Relaxed structures from a DFT study of CH3CH2CH2 adsorbed on Al/Rh-terminated RhAl(110)

They can include metastable forms and reference structures, such as a clean host or a free molecule. Learned potentials proposed many of the starting structures, and made any amorphous part.

A slab (Al32C3H7Rh32), relaxed in rev-vdW-DF2 with the first 32 atoms held:
74
Lattice="10.3569 0 0 -3.4523 9.7646 0 0 0 25" pbc="T T F"
Rh 0.863 1.221 6
Al 3.452 1.221 6
Rh 6.042 1.221 6
Al 8.631 1.221 6
Al 0 3.662 6
Rh 2.589 3.662 6
Al 5.178 3.662 6
Rh 7.768 3.662 6
Rh -0.863 6.103 6
Al 1.726 6.103 6
Rh 4.315 6.103 6
Al 6.905 6.103 6
Al -1.726 8.544 6
Rh 0.863 8.544 6
Al 3.452 8.544 6
Rh 6.042 8.544 6
Al 0 0 8.114
Rh 2.589 0 8.114
Al 5.178 0 8.114
Rh 7.768 0 8.114
Rh -0.863 2.441 8.114
Al 1.726 2.441 8.114
Rh 4.315 2.441 8.114
Al 6.905 2.441 8.114
Al -1.726 4.882 8.114
Rh 0.863 4.882 8.114
Al 3.452 4.882 8.114
Rh 6.042 4.882 8.114
Rh -2.589 7.324 8.114
Al 0 7.324 8.114
Rh 2.589 7.324 8.114
Al 5.179 7.324 8.114
Rh 0.871 1.217 10.193
Rh 6.024 1.235 10.183
Al 8.629 1.218 10.242
Rh 2.611 3.649 10.184
Al 0.001 3.665 10.244
Rh 7.767 3.661 10.186
Rh -0.868 6.105 10.182
Al 1.725 6.101 10.244
Rh 4.314 6.102 10.188
Al 6.903 6.102 10.247
Al 3.454 8.546 10.245
Rh 6.046 8.539 10.182
Rh 0.856 8.551 10.194
Al 3.454 1.221 10.277
Al 5.179 3.664 10.276
Al -1.728 8.542 10.255
Rh 7.767 0.002 12.241
Rh -0.862 2.438 12.25
Rh 0.862 4.887 12.243
Rh 6.05 4.895 12.258
Rh 2.585 7.328 12.252
Rh 7.763 7.317 12.257
Rh -0.867 9.762 12.286
Al 5.203 0.012 12.409
Rh 4.306 2.442 12.394
Al 6.907 2.432 12.407
Al 1.724 2.472 12.4
Al -1.722 4.878 12.437
Al 3.44 4.884 12.416
Al 0 7.309 12.415
Al 5.172 7.329 12.44
Al 6.885 9.758 12.414
H 2.565 0.212 14.373
C 4.45 2.44 14.601
H 4.723 3.476 14.848
H 5.313 1.818 14.892
H 2.346 2.616 15.147
C 2.898 0.538 15.399
C 3.235 2.019 15.422
H 0.314 9.679 15.66
H 2.066 0.287 16.073
H 3.448 2.286 16.478

A slab (Al32C3H7Rh32), relaxed in rev-vdW-DF2 with the first 32 atoms held:
74
Lattice="10.3569 0 0 -3.4523 9.7646 0 0 0 25" pbc="T T F"
Rh 0.863 1.221 6
Al 3.452 1.221 6
Rh 6.042 1.221 6
Al 8.631 1.221 6
Al 0 3.662 6
Rh 2.589 3.662 6
Al 5.178 3.662 6
Rh 7.768 3.662 6
Rh -0.863 6.103 6
Al 1.726 6.103 6
Rh 4.315 6.103 6
Al 6.905 6.103 6
Al -1.726 8.544 6
Rh 0.863 8.544 6
Al 3.452 8.544 6
Rh 6.042 8.544 6
Al 0 0 8.114
Rh 2.589 0 8.114
Al 5.178 0 8.114
Rh 7.768 0 8.114
Rh -0.863 2.441 8.114
Al 1.726 2.441 8.114
Rh 4.315 2.441 8.114
Al 6.905 2.441 8.114
Al -1.726 4.882 8.114
Rh 0.863 4.882 8.114
Al 3.452 4.882 8.114
Rh 6.042 4.882 8.114
Rh -2.589 7.324 8.114
Al 0 7.324 8.114
Rh 2.589 7.324 8.114
Al 5.179 7.324 8.114
Rh 0.868 1.216 10.182
Rh 6.035 1.227 10.194
Al 8.633 1.223 10.245
Al -0.001 3.659 10.242
Rh 2.597 3.658 10.193
Rh 7.75 3.676 10.183
Rh -0.864 6.102 10.186
Al 1.727 6.106 10.244
Rh 4.337 6.09 10.184
Al -1.727 8.543 10.247
Rh 0.858 8.546 10.182
Al 3.451 8.543 10.244
Rh 6.04 8.543 10.188
Al 3.451 1.218 10.255
Al 5.18 3.662 10.277
Al 6.905 6.105 10.276
Rh -0.864 2.443 12.241
Rh 0.864 4.879 12.25
Rh 2.588 7.328 12.243
Rh 7.764 0.004 12.252
Rh 4.311 2.439 12.286
Rh -2.581 7.336 12.258
Rh -0.868 9.758 12.257
Al 10.351 0.006 12.44
Al 1.707 2.435 12.414
Al 6.929 2.453 12.409
Al -1.724 4.873 12.407
Al 3.45 4.913 12.4
Rh 6.032 4.883 12.394
Al 0.004 7.319 12.437
Al 5.166 7.325 12.416
Al 1.726 9.75 12.415
H 4.286 2.659 14.373
C 6.174 4.883 14.601
H 6.45 5.918 14.848
H 7.036 4.259 14.893
H 4.07 5.065 15.145
C 4.616 2.986 15.4
C 4.958 4.465 15.421
H 5.482 2.359 15.665
H 3.781 2.738 16.072
H 5.17 4.733 16.477

A slab (Al32C3H7Rh32), relaxed in rev-vdW-DF2 with the first 32 atoms held:
74
Lattice="10.3569 0 0 -3.4523 9.7646 0 0 0 25" pbc="T T F"
Rh 0.863 1.221 6
Al 3.452 1.221 6
Rh 6.042 1.221 6
Al 8.631 1.221 6
Al 0 3.662 6
Rh 2.589 3.662 6
Al 5.178 3.662 6
Rh 7.768 3.662 6
Rh -0.863 6.103 6
Al 1.726 6.103 6
Rh 4.315 6.103 6
Al 6.905 6.103 6
Al -1.726 8.544 6
Rh 0.863 8.544 6
Al 3.452 8.544 6
Rh 6.042 8.544 6
Al 0 0 8.114
Rh 2.589 0 8.114
Al 5.178 0 8.114
Rh 7.768 0 8.114
Rh -0.863 2.441 8.114
Al 1.726 2.441 8.114
Rh 4.315 2.441 8.114
Al 6.905 2.441 8.114
Al -1.726 4.882 8.114
Rh 0.863 4.882 8.114
Al 3.452 4.882 8.114
Rh 6.042 4.882 8.114
Rh -2.589 7.324 8.114
Al 0 7.324 8.114
Rh 2.589 7.324 8.114
Al 5.179 7.324 8.114
Rh 0.862 1.22 10.189
Al 3.453 1.222 10.25
Rh 6.038 1.223 10.184
Al 8.63 1.218 10.245
Al 0.001 3.665 10.245
Rh 2.594 3.658 10.184
Al 5.177 3.66 10.249
Rh 7.768 3.663 10.189
Rh -0.883 6.117 10.184
Al 1.723 6.099 10.244
Rh 4.316 6.103 10.189
Rh 0.862 8.543 10.187
Al 3.454 8.547 10.244
Rh 6.063 8.53 10.185
Al 6.904 6.1 10.273
Al -1.724 8.548 10.272
Rh 7.768 0.001 12.242
Rh 0.859 4.885 12.24
Rh 2.598 0.013 12.259
Rh -0.865 2.443 12.254
Rh 4.315 2.441 12.258
Rh 6.03 4.87 12.259
Rh 2.589 7.322 12.251
Al 5.184 0.002 12.436
Al 1.726 2.45 12.439
Al 6.903 2.433 12.435
Al -1.717 4.89 12.415
Al 3.44 4.877 12.435
Al -0.001 7.313 12.413
Al 5.178 7.34 12.409
Rh 7.764 7.33 12.387
Al 6.893 9.762 12.422
C -2.513 7.301 14.579
H -1.684 6.637 14.875
H -2.223 8.311 14.906
H 6.282 5.844 14.987
H 5.723 7.52 15.023
C 6.571 6.863 15.303
C 6.741 6.904 16.825
H 7.55 6.23 17.146
H 6.995 7.92 17.165
H 5.818 6.594 17.337

A slab (Al32C3H7Rh32), relaxed in rev-vdW-DF2 with the first 32 atoms held:
74
Lattice="10.3569 0 0 -3.4523 9.7646 0 0 0 25" pbc="T T F"
Rh 0.863 1.221 6
Al 3.452 1.221 6
Rh 6.042 1.221 6
Al 8.631 1.221 6
Al 0 3.662 6
Rh 2.589 3.662 6
Al 5.178 3.662 6
Rh 7.768 3.662 6
Rh -0.863 6.103 6
Al 1.726 6.103 6
Rh 4.315 6.103 6
Al 6.905 6.103 6
Al -1.726 8.544 6
Rh 0.863 8.544 6
Al 3.452 8.544 6
Rh 6.042 8.544 6
Al 0 0 8.114
Rh 2.589 0 8.114
Al 5.178 0 8.114
Rh 7.768 0 8.114
Rh -0.863 2.441 8.114
Al 1.726 2.441 8.114
Rh 4.315 2.441 8.114
Al 6.905 2.441 8.114
Al -1.726 4.882 8.114
Rh 0.863 4.882 8.114
Al 3.452 4.882 8.114
Rh 6.042 4.882 8.114
Rh -2.589 7.324 8.114
Al 0 7.324 8.114
Rh 2.589 7.324 8.114
Al 5.179 7.324 8.114
Rh 0.864 1.221 10.188
Rh 6.02 1.236 10.185
Al 8.628 1.218 10.244
Rh 2.61 3.647 10.184
Al 0.002 3.665 10.244
Rh 7.767 3.661 10.188
Rh -0.867 6.106 10.184
Al 1.725 6.101 10.245
Rh 4.314 6.102 10.189
Al 6.905 6.105 10.25
Al -1.727 8.543 10.249
Rh 0.864 8.545 10.189
Al 3.453 8.547 10.245
Rh 6.045 8.541 10.184
Al 3.452 1.218 10.273
Al 5.181 3.666 10.273
Rh 7.764 0.002 12.241
Rh 0.864 4.883 12.241
Rh -0.862 2.44 12.25
Rh 6.051 4.897 12.258
Rh -2.589 7.324 12.258
Rh 2.588 7.325 12.254
Rh -0.874 9.754 12.259
Al 5.186 0.007 12.418
Al 6.907 2.431 12.413
Al 1.729 2.457 12.41
Rh 4.318 2.451 12.389
Al -1.719 4.886 12.436
Al 3.441 4.88 12.417
Al -0.001 7.316 12.436
Al 5.179 7.333 12.439
Al 6.893 9.76 12.435
C 4.352 2.505 14.582
H 5.146 1.81 14.898
H 4.688 3.509 14.885
H 2.74 1.124 15.042
H 2.232 2.817 14.979
C 3.055 2.15 15.307
C 3.202 2.271 16.827
H 3.476 3.299 17.113
H 3.988 1.597 17.2
H 2.262 2.014 17.339

A slab (Al32C3H7Rh32), relaxed in rev-vdW-DF2 with the first 32 atoms held:
74
Lattice="10.3569 0 0 -3.4523 9.7646 0 0 0 25" pbc="T T F"
Rh 0.863 1.221 6
Al 3.452 1.221 6
Rh 6.042 1.221 6
Al 8.631 1.221 6
Al 0 3.662 6
Rh 2.589 3.662 6
Al 5.178 3.662 6
Rh 7.768 3.662 6
Rh -0.863 6.103 6
Al 1.726 6.103 6
Rh 4.315 6.103 6
Al 6.905 6.103 6
Al -1.726 8.544 6
Rh 0.863 8.544 6
Al 3.452 8.544 6
Rh 6.042 8.544 6
Al 0 0 8.114
Rh 2.589 0 8.114
Al 5.178 0 8.114
Rh 7.768 0 8.114
Rh -0.863 2.441 8.114
Al 1.726 2.441 8.114
Rh 4.315 2.441 8.114
Al 6.905 2.441 8.114
Al -1.726 4.882 8.114
Rh 0.863 4.882 8.114
Al 3.452 4.882 8.114
Rh 6.042 4.882 8.114
Rh -2.589 7.324 8.114
Al 0 7.324 8.114
Rh 2.589 7.324 8.114
Al 5.179 7.324 8.114
Rh 0.856 1.227 10.182
Al 3.452 1.226 10.237
Rh 6.048 1.217 10.184
Al 8.63 1.221 10.248
Rh 2.584 3.674 10.2
Al 5.183 3.659 10.244
Rh 7.773 3.657 10.184
Rh -0.862 6.095 10.192
Al 1.723 6.105 10.245
Rh 4.302 6.104 10.2
Al 6.9 6.101 10.237
Al -1.734 8.55 10.242
Rh 0.871 8.546 10.192
Rh 6.034 8.549 10.182
Al 0.001 3.668 10.27
Al 3.447 8.541 10.27
Rh 2.578 0.021 12.245
Rh 4.302 2.44 12.239
Rh 6.038 4.895 12.239
Rh 7.744 7.327 12.245
Rh 7.769 0.005 12.264
Rh 9.49 2.438 12.264
Rh 0.842 4.958 12.3
Rh 2.51 7.318 12.3
Al 5.175 0.012 12.436
Al 1.717 2.452 12.402
Al 6.889 2.453 12.428
Al 8.619 4.882 12.437
Al 5.165 7.329 12.401
Al -0.075 7.376 12.383
Al -3.45 9.763 12.435
Al 3.472 4.868 12.46
C 2.372 5.649 14.177
H 1.334 5.308 14.421
H 2.345 6.742 14.418
H 3.349 3.885 15.036
H 4.365 5.32 15.029
C 3.325 4.979 15.196
C 2.906 5.284 16.635
H 1.888 4.914 16.834
H 2.917 6.368 16.826
H 3.589 4.805 17.352
